Relaxed structures from a DFT study of these cases:
- MoCl5 adsorbed on a full inhibitor layer of acetylacetone (enol) (bound by Hacac → C5H7O2* + ½ H2; 2.7 per nm²), less one molecule per cell, on bare W(110)
- the reaction [C5H7O2]* + MoCl5 → Cl* + [C5H7O2]MoCl4* at a full inhibitor layer of acetylacetone (enol) (bound by Hacac → C5H7O2* + ½ H2; 2.7 per nm²) on bare W(110)
- the reaction MoCl5 → MoCl4* + Cl* at a full inhibitor layer of acetylacetone (enol) (bound by Hacac → C5H7O2* + ½ H2; 2.7 per nm²), less one molecule per cell, on bare W(110)
- MoCl5 adsorbed on a full inhibitor layer of acetylacetone (enol) (bound by Hacac → C5H7O2* + ½ H2; 2.7 per nm²) on bare W(110)
- the reaction MoCl5 → MoCl4* + Cl* at a full inhibitor layer of acetylacetone (enol) (bound by Hacac → C5H7O2* + ½ H2; 2.7 per nm²) on bare W(110)

They can include metastable forms and reference structures, such as a clean host or a free molecule. Learned potentials proposed many of the starting structures, and made any amorphous part.

A slab (C20Cl5H28MoO8W84, net moment 2.2 μB), relaxed in r2SCAN+rVV10 with the first 42 atoms held:
146
Lattice="12.9382 0 0 -5.9863 11.47 0 0 0 27.5" pbc="T T F"
W 3.862 0.273 6
W 11.586 0.819 6
W 6.373 1.365 6
W 1.159 1.912 6
W 8.883 2.458 6
W 3.669 3.004 6
W -1.545 3.55 6
W 6.179 4.096 6
W 0.965 4.643 6
W 8.69 5.189 6
W 3.476 5.735 6
W -1.738 6.281 6
W 5.986 6.827 6
W 0.772 7.374 6
W 8.497 7.92 6
W 3.283 8.466 6
W -1.931 9.012 6
W 5.793 9.558 6
W 0.579 10.104 6
W -4.635 10.651 6
W 3.09 11.197 6
W 0 0 8.235
W 7.724 0.546 8.235
W 2.51 1.092 8.235
W 10.235 1.639 8.235
W 5.021 2.185 8.235
W -0.193 2.731 8.235
W 7.531 3.277 8.235
W 2.317 3.823 8.235
W 10.042 4.37 8.235
W 4.828 4.916 8.235
W -0.386 5.462 8.235
W 7.338 6.008 8.235
W 2.124 6.554 8.235
W -3.09 7.101 8.235
W 4.635 7.647 8.235
W -0.579 8.193 8.235
W 7.145 8.739 8.235
W 1.931 9.285 8.235
W -3.283 9.832 8.235
W 4.441 10.378 8.235
W -0.772 10.924 8.235
W 11.568 0.825 10.441
W 0.963 4.635 10.417
W 8.679 5.201 10.45
W 5.987 6.838 10.449
W 3.867 0.277 10.482
W 6.382 1.357 10.504
W 1.154 1.906 10.464
W 8.88 2.458 10.48
W 3.675 3.003 10.474
W -1.545 3.541 10.492
W 6.172 4.075 10.453
W 3.488 5.733 10.488
W -1.737 6.267 10.508
W 0.753 7.378 10.454
W 8.503 7.942 10.471
W 3.273 8.472 10.474
W -1.932 8.999 10.484
W 5.765 9.555 10.463
W 0.588 10.102 10.495
W -4.632 10.648 10.486
W 3.075 11.206 10.481
W 7.335 5.98 12.537
W 2.514 1.049 12.623
W 4.887 4.97 12.647
W -0.296 5.401 12.602
W 2.177 6.513 12.59
W 7.093 8.725 12.634
W 1.887 9.24 12.646
W 4.44 10.397 12.584
W 6.924 11.453 12.645
W 10.274 1.609 12.667
W -0.211 2.711 12.661
W 7.583 3.303 12.668
W 2.255 3.78 12.675
W 9.982 4.367 12.725
W -0.543 8.127 12.704
W -3.194 9.859 12.71
W -0.749 10.842 12.654
W 7.675 0.598 12.774
W 5.021 2.14 12.788
W -3.074 7.093 12.773
W 4.651 7.587 12.793
O 4.053 3.691 14.01
O -0.671 4.137 14.245
O -3.791 8.602 14.247
O -0.381 6.716 14.26
O -3.627 11.35 14.296
O 7.811 2.148 14.394
O 4.711 6.179 14.395
O 0.529 11.276 14.404
C 2.402 5.281 14.507
C -2.577 5.681 14.563
C -5.004 11.383 14.648
C 2.786 3.857 14.707
C -2.014 4.274 14.711
C -1.707 6.884 14.657
C 7.809 8.724 14.697
Cl 4.418 9.197 14.683
C 7.293 10.08 14.692
C 6.635 2.699 14.805
C 3.394 6.339 14.8
C 5.443 0.482 14.919
Cl 10.262 0.997 15.082
C 5.52 1.866 15.064
H 1.485 5.478 15.063
Cl 1.297 8.776 15.175
H 9.531 5.759 15.262
H 6.371 10.136 15.255
H 7.641 4.5 15.396
H -1.823 10.281 15.404
H 0.8 1.86 15.546
Mo 2.535 10.784 15.544
H 7.682 6.768 15.562
H 4.747 2.303 15.666
C 6.8 3.885 15.72
H 5.903 4.503 15.737
C 0.692 0.812 15.818
C 7.452 7.804 15.825
C -1.37 11.149 15.872
C -1.775 7.596 15.98
H 6.386 7.861 16.039
H -1.225 8.531 15.963
H 2.847 2.236 16.131
C 2.737 3.317 16.095
C 10.786 3.759 16.118
H -0.329 0.652 16.159
C 3.344 6.784 16.243
H 3.827 0.287 16.305
H 11.397 2.873 16.265
H -2.798 7.787 16.286
H 9.753 3.505 16.357
H 1.766 3.565 16.527
H 3.786 7.751 16.461
H 2.33 6.777 16.631
H 1.364 0.583 16.654
H 7.005 3.507 16.729
H 3.507 3.78 16.724
H -1.299 6.95 16.728
H 7.994 8.067 16.741
H -0.695 10.825 16.67
H -1.809 4.528 16.819
H 3.926 6.036 16.797
Cl 7.478 0.669 17.154
Cl 3.908 10.162 17.396

A slab (C20Cl5H28MoO8W84, net moment 1 μB), relaxed in r2SCAN+rVV10 with the first 42 atoms held:
146
Lattice="12.9382 0 0 -5.9863 11.47 0 0 0 27.5" pbc="T T F"
W 3.862 0.273 6
W 11.586 0.819 6
W 6.373 1.365 6
W 1.159 1.912 6
W 8.883 2.458 6
W 3.669 3.004 6
W -1.545 3.55 6
W 6.179 4.096 6
W 0.965 4.643 6
W 8.69 5.189 6
W 3.476 5.735 6
W -1.738 6.281 6
W 5.986 6.827 6
W 0.772 7.374 6
W 8.497 7.92 6
W 3.283 8.466 6
W -1.931 9.012 6
W 5.793 9.558 6
W 0.579 10.104 6
W -4.635 10.651 6
W 3.09 11.197 6
W 0 0 8.235
W 7.724 0.546 8.235
W 2.51 1.092 8.235
W 10.235 1.639 8.235
W 5.021 2.185 8.235
W -0.193 2.731 8.235
W 7.531 3.277 8.235
W 2.317 3.823 8.235
W 10.042 4.37 8.235
W 4.828 4.916 8.235
W -0.386 5.462 8.235
W 7.338 6.008 8.235
W 2.124 6.554 8.235
W -3.09 7.101 8.235
W 4.635 7.647 8.235
W -0.579 8.193 8.235
W 7.145 8.739 8.235
W 1.931 9.285 8.235
W -3.283 9.832 8.235
W 4.441 10.378 8.235
W -0.772 10.924 8.235
W 6.176 4.076 10.447
W 0.954 4.641 10.424
W 5.995 6.837 10.445
W 5.788 9.54 10.447
W 3.859 0.3 10.47
W 11.555 0.809 10.454
W 6.38 1.373 10.504
W 1.141 1.918 10.46
W 8.885 2.447 10.511
W 3.66 3.005 10.49
W -1.553 3.535 10.51
W 8.692 5.189 10.459
W 3.482 5.73 10.49
W -1.729 6.266 10.492
W 0.767 7.395 10.455
W 8.508 7.941 10.464
W 3.288 8.472 10.463
W -1.93 9.007 10.457
W 0.585 10.11 10.486
W -4.632 10.658 10.486
W 3.07 11.198 10.487
W 7.342 5.968 12.526
W 4.881 4.955 12.636
W -0.322 5.452 12.584
W 2.188 6.533 12.585
W 4.456 10.348 12.627
W -0.755 10.853 12.594
W -5.982 11.465 12.624
W 2.489 1.05 12.678
W 10.237 1.507 12.735
W -0.233 2.711 12.652
W 7.581 3.304 12.692
W 2.216 3.789 12.698
W -3.041 7.104 12.718
W -0.551 8.142 12.706
W 7.139 8.723 12.655
W 1.927 9.291 12.688
W -3.177 9.88 12.657
W 7.628 0.569 12.835
W 5.017 2.183 12.761
W 9.994 4.395 12.817
W 4.668 7.555 12.762
O 4.039 3.698 14.01
O -0.978 4.188 14.107
O -3.864 8.61 14.126
O -0.282 6.76 14.28
O 7.786 2.118 14.372
O 4.709 6.161 14.383
O 0.229 11.249 14.409
O -3.45 11.354 14.351
C 2.391 5.3 14.495
C -2.588 5.927 14.587
C -1.601 7.057 14.626
C -4.824 11.456 14.638
C 6.615 2.736 14.727
C 2.791 3.884 14.726
C 7.803 8.813 14.723
Cl 4.771 9.021 14.677
C 7.368 10.207 14.652
C -2.196 4.507 14.836
C 3.395 6.361 14.778
Cl 10.529 1.462 15.125
C 5.487 1.908 15.095
H 1.483 5.505 15.063
Cl 1.667 9.048 15.14
Mo 3.289 10.862 15.058
C 5.458 0.534 15.172
H 9.521 6.138 15.262
H 6.478 10.342 15.253
H 7.706 4.472 15.384
H 0.935 1.949 15.509
C 6.838 3.885 15.69
H 5.968 4.54 15.733
H 7.57 6.909 15.693
C 0.853 0.901 15.794
H 4.804 2.402 15.759
H -0.873 8.68 15.811
H -1.92 10.502 15.78
C -1.62 7.892 15.877
C 7.547 7.975 15.936
C 2.782 3.402 16.137
H -2.595 8.333 16.06
H -0.156 0.72 16.156
H 2.912 2.327 16.217
C 3.331 6.821 16.218
C -1.318 11.295 16.209
C 10.765 4.103 16.287
H 3.778 7.787 16.436
H 6.571 8.208 16.359
H -1.409 3.351 16.468
H 1.543 0.693 16.62
H 1.823 3.657 16.589
H 9.811 3.685 16.609
H 2.308 6.829 16.586
Cl 7.902 0.526 16.714
H 7.033 3.459 16.682
H 3.565 3.902 16.72
H -1.357 7.257 16.732
H 8.291 8.179 16.715
H 4.029 0.51 16.762
H 3.896 6.073 16.79
H -1.945 4.974 16.908
H -0.585 10.861 16.895
Cl 4.568 10.413 17.188

A slab (C20H28O8W84), relaxed in r2SCAN+rVV10 with the first 42 atoms held:
140
Lattice="12.9382 0 0 -5.9863 11.47 0 0 0 25" pbc="T T F"
W 3.862 0.273 6
W 11.586 0.819 6
W 6.373 1.365 6
W 1.159 1.912 6
W 8.883 2.458 6
W 3.669 3.004 6
W -1.545 3.55 6
W 6.179 4.096 6
W 0.965 4.643 6
W 8.69 5.189 6
W 3.476 5.735 6
W -1.738 6.281 6
W 5.986 6.827 6
W 0.772 7.374 6
W 8.497 7.92 6
W 3.283 8.466 6
W -1.931 9.012 6
W 5.793 9.558 6
W 0.579 10.104 6
W -4.635 10.651 6
W 3.09 11.197 6
W 0 0 8.235
W 7.724 0.546 8.235
W 2.51 1.092 8.235
W 10.235 1.639 8.235
W 5.021 2.185 8.235
W -0.193 2.731 8.235
W 7.531 3.277 8.235
W 2.317 3.823 8.235
W 10.042 4.37 8.235
W 4.828 4.916 8.235
W -0.386 5.462 8.235
W 7.338 6.008 8.235
W 2.124 6.554 8.235
W -3.09 7.101 8.235
W 4.635 7.647 8.235
W -0.579 8.193 8.235
W 7.145 8.739 8.235
W 1.931 9.285 8.235
W -3.283 9.832 8.235
W 4.441 10.378 8.235
W -0.772 10.924 8.235
W 0.966 4.628 10.43
W 8.672 5.204 10.45
W 0.737 7.36 10.429
W 3.266 8.467 10.444
W 5.772 9.568 10.447
W 3.865 0.276 10.495
W 11.572 0.827 10.452
W 6.386 1.358 10.517
W 1.161 1.901 10.484
W 8.882 2.449 10.473
W 3.679 3.003 10.485
W -1.527 3.556 10.474
W 6.169 4.073 10.475
W 3.485 5.719 10.484
W -1.746 6.264 10.512
W 5.983 6.848 10.458
W 8.501 7.94 10.477
W -1.944 8.988 10.497
W 0.577 10.106 10.474
W -4.632 10.64 10.507
W 3.082 11.201 10.463
W 7.351 5.968 12.547
W 2.518 1.07 12.637
W 10.243 1.623 12.562
W -0.304 5.412 12.642
W 2.155 6.537 12.58
W 1.948 9.254 12.555
W 4.397 10.359 12.583
W -0.738 10.823 12.645
W -0.207 2.727 12.679
W 7.585 3.259 12.696
W 2.272 3.791 12.7
W 9.986 4.375 12.683
W 4.886 4.983 12.659
W 4.667 7.642 12.688
W -0.496 8.123 12.654
W 7.04 8.732 12.657
W -3.209 9.855 12.746
W 6.874 11.469 12.694
W 7.717 0.537 12.785
W 5.02 2.145 12.808
W -3.065 7.078 12.849
O 4.102 3.778 14.105
O -0.625 4.083 14.291
O -0.494 6.763 14.27
O -3.877 8.605 14.267
O -3.795 11.32 14.29
O 7.904 2.023 14.396
O 4.623 6.402 14.364
O 0.518 11.11 14.421
C 2.394 5.385 14.598
C 3.239 6.598 14.596
C -2 4.134 14.655
C -2.555 5.499 14.737
C -1.838 6.789 14.726
C 7.705 8.665 14.701
C 7.137 10.007 14.71
C -5.172 11.331 14.691
C 6.704 2.617 14.752
C 2.837 3.989 14.754
C 5.559 0.369 15.02
C 5.585 1.763 15.052
H 1.46 5.54 15.135
H 6.183 10.016 15.23
H 10.858 2.142 15.442
H 7.692 4.416 15.409
H 9.518 5.529 15.395
H 7.681 6.695 15.527
H 3.51 8.521 15.518
H -1.795 10.247 15.497
H 0.711 1.791 15.628
H 4.828 2.211 15.673
C 6.864 3.776 15.714
H 5.957 4.381 15.738
C 2.997 7.576 15.717
C 10.614 3.163 15.753
C 7.359 7.706 15.796
H 1.929 7.781 15.81
C 0.551 0.743 15.876
H 6.278 7.671 15.929
H -1.3 8.459 15.94
H 2.821 2.249 16.016
H 9.555 3.187 16
C -1.88 7.544 16.027
C -1.317 11.102 15.968
C 2.705 3.33 16.085
H 12.45 0.627 16.184
H -2.893 7.796 16.331
H 3.894 0.284 16.363
H 1.711 3.536 16.484
H 1.192 0.468 16.725
H -1.739 3.399 16.653
H 7.064 3.392 16.723
H 3.362 7.167 16.668
H 7.829 7.983 16.749
H 3.442 3.732 16.794
H -1.422 6.927 16.81
H -0.693 10.744 16.795

A slab (C20Cl5H28MoO8W84, net moment 1.5 μB), relaxed in r2SCAN+rVV10 with the first 42 atoms held:
146
Lattice="12.9382 0 0 -5.9863 11.47 0 0 0 27.5" pbc="T T F"
W 3.862 0.273 6
W 11.586 0.819 6
W 6.373 1.365 6
W 1.159 1.912 6
W 8.883 2.458 6
W 3.669 3.004 6
W -1.545 3.55 6
W 6.179 4.096 6
W 0.965 4.643 6
W 8.69 5.189 6
W 3.476 5.735 6
W -1.738 6.281 6
W 5.986 6.827 6
W 0.772 7.374 6
W 8.497 7.92 6
W 3.283 8.466 6
W -1.931 9.012 6
W 5.793 9.558 6
W 0.579 10.104 6
W -4.635 10.651 6
W 3.09 11.197 6
W 0 0 8.235
W 7.724 0.546 8.235
W 2.51 1.092 8.235
W 10.235 1.639 8.235
W 5.021 2.185 8.235
W -0.193 2.731 8.235
W 7.531 3.277 8.235
W 2.317 3.823 8.235
W 10.042 4.37 8.235
W 4.828 4.916 8.235
W -0.386 5.462 8.235
W 7.338 6.008 8.235
W 2.124 6.554 8.235
W -3.09 7.101 8.235
W 4.635 7.647 8.235
W -0.579 8.193 8.235
W 7.145 8.739 8.235
W 1.931 9.285 8.235
W -3.283 9.832 8.235
W 4.441 10.378 8.235
W -0.772 10.924 8.235
W 0.967 4.626 10.42
W 0.762 7.375 10.448
W 3.299 8.467 10.442
W 3.857 0.287 10.489
W 11.55 0.81 10.488
W 6.368 1.381 10.487
W 1.145 1.895 10.484
W 8.867 2.457 10.477
W 3.667 2.999 10.501
W -1.544 3.541 10.491
W 6.173 4.085 10.45
W 8.687 5.201 10.458
W 3.49 5.733 10.497
W -1.727 6.265 10.49
W 5.992 6.851 10.457
W 8.506 7.944 10.474
W -1.929 8.994 10.466
W 5.765 9.559 10.478
W 0.567 10.113 10.464
W -4.631 10.647 10.497
W 3.06 11.192 10.456
W 7.334 5.985 12.526
W 1.93 9.266 12.537
W 10.183 1.54 12.569
W 4.886 4.958 12.625
W -0.329 5.423 12.565
W 2.213 6.499 12.588
W 7.085 8.744 12.634
W -0.74 10.856 12.578
W 2.518 1.033 12.667
W -0.187 2.746 12.703
W 7.572 3.309 12.684
W 2.226 3.773 12.726
W -3.014 7.108 12.748
W -3.171 9.82 12.675
W 4.362 10.298 12.7
W 7.671 0.559 12.811
W 5.043 2.175 12.779
W 9.964 4.397 12.777
W -0.558 8.116 12.777
W 6.945 11.431 12.773
W 4.641 7.585 12.86
O 4.088 3.697 14.032
O -1.022 4.177 14.061
O -3.737 8.531 14.224
O -0.357 6.6 14.292
O -3.403 11.234 14.312
Cl 11.734 1.39 14.449
O 7.872 2.114 14.355
O 4.821 6.165 14.397
C 2.465 5.328 14.512
O 0.426 11.298 14.497
C -2.658 5.831 14.598
C 7.411 10.017 14.645
C 6.712 2.751 14.744
C 2.846 3.917 14.743
C 3.488 6.419 14.744
C -1.647 6.933 14.679
Cl 1.183 8.618 14.734
C 7.862 8.626 14.656
C -4.756 11.264 14.692
C -2.263 4.401 14.785
Cl 4.497 9.408 15.016
H 1.571 5.553 15.098
Mo 2.437 10.591 15.051
C 5.56 0.565 15.241
C 5.607 1.927 15.185
H 9.45 6.032 15.27
H 6.536 10.127 15.266
H 7.811 4.495 15.353
H 7.616 6.699 15.592
C 6.963 3.903 15.697
H -1.782 10.463 15.733
H 1.094 1.633 15.831
H 4.901 2.436 15.815
H 6.086 4.547 15.76
C 7.508 7.759 15.827
C 1.059 0.558 15.985
C -1.664 7.668 15.998
H -0.967 8.5 16.027
H 2.95 2.292 16.146
C 2.804 3.368 16.127
H 6.465 7.913 16.097
C 10.706 3.904 16.193
C 3.422 6.864 16.196
H -2.658 8.037 16.228
C -1.237 11.273 16.212
H 10.887 2.838 16.271
Cl 9.443 0.809 16.369
H 0.117 0.319 16.474
H 2.495 7.364 16.465
H 4.249 7.508 16.473
H 1.829 3.587 16.564
H 1.868 0.267 16.661
H 4.052 0.456 16.732
H 7.195 3.499 16.69
H 9.746 4.103 16.671
H -1.456 4.443 16.75
H 8.124 7.994 16.703
H 3.565 3.838 16.762
H 3.501 5.961 16.811
H -1.366 6.962 16.782
H -0.537 10.84 16.938
Cl 1.702 9.92 17.335

A slab (C20Cl5H28MoO8W84, net moment 1.5 μB), relaxed in r2SCAN+rVV10 with the first 42 atoms held:
146
Lattice="12.9382 0 0 -5.9863 11.47 0 0 0 27.5" pbc="T T F"
W 3.862 0.273 6
W 11.586 0.819 6
W 6.373 1.365 6
W 1.159 1.912 6
W 8.883 2.458 6
W 3.669 3.004 6
W -1.545 3.55 6
W 6.179 4.096 6
W 0.965 4.643 6
W 8.69 5.189 6
W 3.476 5.735 6
W -1.738 6.281 6
W 5.986 6.827 6
W 0.772 7.374 6
W 8.497 7.92 6
W 3.283 8.466 6
W -1.931 9.012 6
W 5.793 9.558 6
W 0.579 10.104 6
W -4.635 10.651 6
W 3.09 11.197 6
W 0 0 8.235
W 7.724 0.546 8.235
W 2.51 1.092 8.235
W 10.235 1.639 8.235
W 5.021 2.185 8.235
W -0.193 2.731 8.235
W 7.531 3.277 8.235
W 2.317 3.823 8.235
W 10.042 4.37 8.235
W 4.828 4.916 8.235
W -0.386 5.462 8.235
W 7.338 6.008 8.235
W 2.124 6.554 8.235
W -3.09 7.101 8.235
W 4.635 7.647 8.235
W -0.579 8.193 8.235
W 7.145 8.739 8.235
W 1.931 9.285 8.235
W -3.283 9.832 8.235
W 4.441 10.378 8.235
W -0.772 10.924 8.235
W 6.173 4.086 10.45
W 0.966 4.625 10.42
W 0.762 7.375 10.449
W 3.299 8.467 10.443
W 3.857 0.287 10.488
W 11.55 0.81 10.489
W 6.368 1.382 10.487
W 1.145 1.895 10.484
W 8.867 2.457 10.478
W 3.667 2.998 10.501
W -1.544 3.541 10.492
W 8.687 5.201 10.458
W 3.491 5.733 10.497
W -1.727 6.265 10.49
W 5.992 6.851 10.457
W 8.506 7.944 10.473
W -1.929 8.994 10.466
W 5.765 9.559 10.479
W 0.567 10.114 10.464
W -4.631 10.647 10.497
W 3.06 11.191 10.456
W 7.334 5.986 12.526
W 1.929 9.265 12.54
W 10.184 1.54 12.57
W 4.886 4.958 12.623
W -0.329 5.422 12.565
W 2.212 6.5 12.588
W 7.087 8.744 12.635
W -0.74 10.858 12.577
W 2.519 1.032 12.666
W -0.186 2.746 12.703
W 7.573 3.31 12.684
W 2.227 3.774 12.727
W -3.017 7.109 12.75
W -3.171 9.821 12.676
W 4.361 10.298 12.701
W 7.671 0.559 12.814
W 5.042 2.176 12.776
W 9.966 4.396 12.776
W -0.555 8.118 12.77
W 6.946 11.431 12.772
W 4.639 7.585 12.862
O 4.085 3.697 14.03
O -1.016 4.177 14.063
O -3.734 8.533 14.228
O -0.362 6.605 14.287
O -3.4 11.233 14.313
Cl 11.737 1.389 14.448
O 7.875 2.116 14.354
O 4.825 6.163 14.396
C 2.467 5.333 14.513
O 0.424 11.303 14.501
C -2.659 5.825 14.598
C 7.411 10.019 14.64
C 6.718 2.758 14.742
C 2.845 3.921 14.744
C 3.493 6.42 14.745
C -1.654 6.93 14.675
Cl 1.179 8.62 14.74
C 7.864 8.628 14.658
C -4.753 11.265 14.691
C -2.26 4.395 14.783
Cl 4.496 9.404 15.016
Mo 2.438 10.592 15.05
H 1.574 5.56 15.099
C 5.565 0.576 15.248
C 5.612 1.936 15.188
H 9.449 6.023 15.269
H 6.536 10.13 15.262
H 7.821 4.5 15.352
H 7.635 6.709 15.615
C 6.972 3.91 15.695
H -1.8 10.493 15.746
H 1.1 1.631 15.835
H 4.908 2.447 15.818
H 6.096 4.558 15.757
C 7.51 7.77 15.836
C 1.062 0.556 15.986
C -1.667 7.674 15.988
H -1.035 8.557 15.981
H 2.951 2.295 16.146
C 2.803 3.371 16.128
H 6.462 7.915 16.093
C 10.708 3.9 16.192
C 3.432 6.871 16.196
C -1.234 11.29 16.224
H 10.918 2.839 16.272
H -2.674 7.968 16.264
Cl 9.448 0.811 16.365
H 0.119 0.317 16.473
H 2.526 7.409 16.459
H 4.284 7.48 16.474
H 1.826 3.587 16.563
H 1.869 0.261 16.662
H 7.201 3.506 16.688
H 9.739 4.071 16.66
H 8.113 8.026 16.715
H 4.073 0.482 16.755
H 3.562 3.842 16.765
H -1.474 4.46 16.756
H 3.469 5.968 16.814
H -1.278 6.999 16.76
H -0.533 10.841 16.939
Cl 1.703 9.925 17.336

A slab (C20Cl5H28MoO8W84, net moment 2 μB), relaxed in r2SCAN+rVV10 with the first 42 atoms held:
146
Lattice="12.9382 0 0 -5.9863 11.47 0 0 0 27.5" pbc="T T F"
W 3.862 0.273 6
W 11.586 0.819 6
W 6.373 1.365 6
W 1.159 1.912 6
W 8.883 2.458 6
W 3.669 3.004 6
W -1.545 3.55 6
W 6.179 4.096 6
W 0.965 4.643 6
W 8.69 5.189 6
W 3.476 5.735 6
W -1.738 6.281 6
W 5.986 6.827 6
W 0.772 7.374 6
W 8.497 7.92 6
W 3.283 8.466 6
W -1.931 9.012 6
W 5.793 9.558 6
W 0.579 10.104 6
W -4.635 10.651 6
W 3.09 11.197 6
W 0 0 8.235
W 7.724 0.546 8.235
W 2.51 1.092 8.235
W 10.235 1.639 8.235
W 5.021 2.185 8.235
W -0.193 2.731 8.235
W 7.531 3.277 8.235
W 2.317 3.823 8.235
W 10.042 4.37 8.235
W 4.828 4.916 8.235
W -0.386 5.462 8.235
W 7.338 6.008 8.235
W 2.124 6.554 8.235
W -3.09 7.101 8.235
W 4.635 7.647 8.235
W -0.579 8.193 8.235
W 7.145 8.739 8.235
W 1.931 9.285 8.235
W -3.283 9.832 8.235
W 4.441 10.378 8.235
W -0.772 10.924 8.235
W 11.595 0.837 10.442
W 0.75 7.364 10.438
W -1.921 8.995 10.445
W 3.105 11.179 10.444
W 3.845 0.285 10.459
W 6.368 1.353 10.502
W 1.161 1.906 10.478
W 8.86 2.474 10.46
W 3.652 2.998 10.481
W -1.54 3.552 10.518
W 6.155 4.077 10.463
W 0.944 4.633 10.474
W 8.672 5.192 10.466
W 3.472 5.712 10.502
W -1.762 6.259 10.524
W 5.976 6.848 10.469
W 8.495 7.914 10.48
W 3.271 8.449 10.454
W 5.789 9.563 10.458
W 0.596 10.114 10.48
W -4.633 10.628 10.471
W 4.422 10.277 12.54
W 10.192 1.593 12.608
W 7.515 3.201 12.628
W 7.331 5.929 12.576
W 2.094 6.567 12.608
W -0.541 8.221 12.565
W -3.243 9.777 12.61
W 7.858 0.5 12.674
W 2.507 0.994 12.668
W -0.138 2.744 12.699
W 2.291 3.742 12.727
W 4.909 4.977 12.69
W -3.065 7.138 12.694
W 4.683 7.644 12.672
W 1.897 9.268 12.679
W -0.795 10.909 12.666
W 6.964 11.414 12.705
W 4.99 2.139 12.769
W 10.022 4.302 12.82
W -0.385 5.408 12.753
W 7.13 8.736 12.799
O 12.075 1.365 14.103
O 4.126 3.747 14.127
O 7.634 1.908 14.263
O 4.521 6.404 14.337
O 1.486 10.7 14.3
O -3.39 11.049 14.321
O -0.409 3.993 14.376
Cl 8.757 5.804 14.531
C 5.531 0.726 14.648
C 10.754 1.444 14.641
C 2.346 5.333 14.573
C 3.141 6.575 14.611
Cl -1.217 7.129 14.581
C 6.282 1.999 14.65
C 10.328 2.839 14.656
C 7.24 10.243 14.676
C 0.112 10.815 14.671
C -4.702 11.304 14.701
C -1.766 4.041 14.792
C 2.862 3.962 14.79
C 7.472 8.782 14.952
H 1.421 5.423 15.139
H 9.407 2.944 15.224
H 6.35 10.576 15.198
H 4.643 0.761 15.277
H 4.447 10.931 15.437
H 1.317 1.849 15.452
H 6.461 3.911 15.636
H 3.233 8.512 15.566
O -4.181 8.562 15.565
H 5.43 8.561 15.61
C 10.372 0.511 15.744
C 1.203 0.833 15.819
C 2.902 7.492 15.781
H 0.163 9.003 15.807
C 6.202 2.874 15.873
H 6.402 7.124 15.882
C 6.424 8.213 15.89
C -0.222 10.017 15.893
H 9.324 0.695 15.985
H 1.837 7.529 16.012
H -1.301 9.96 16.031
C 2.843 3.492 16.209
C -1.818 4.579 16.207
H 3.19 2.467 16.313
H 5.219 2.862 16.325
H -1.228 5.479 16.35
H 0.258 0.765 16.352
H 2.002 0.605 16.531
H 6.922 2.499 16.609
H 1.828 3.554 16.605
H 10.106 4.773 16.551
H 10.972 0.655 16.651
H 3.435 7.127 16.668
H 3.48 4.145 16.817
H 0.22 10.482 16.783
H -1.394 3.802 16.856
H 6.544 8.582 16.942
Mo -4.239 8.136 17.377
Cl -2.05 7.909 17.97
Cl 7.99 6.065 18.054
Cl -4.757 9.925 18.69
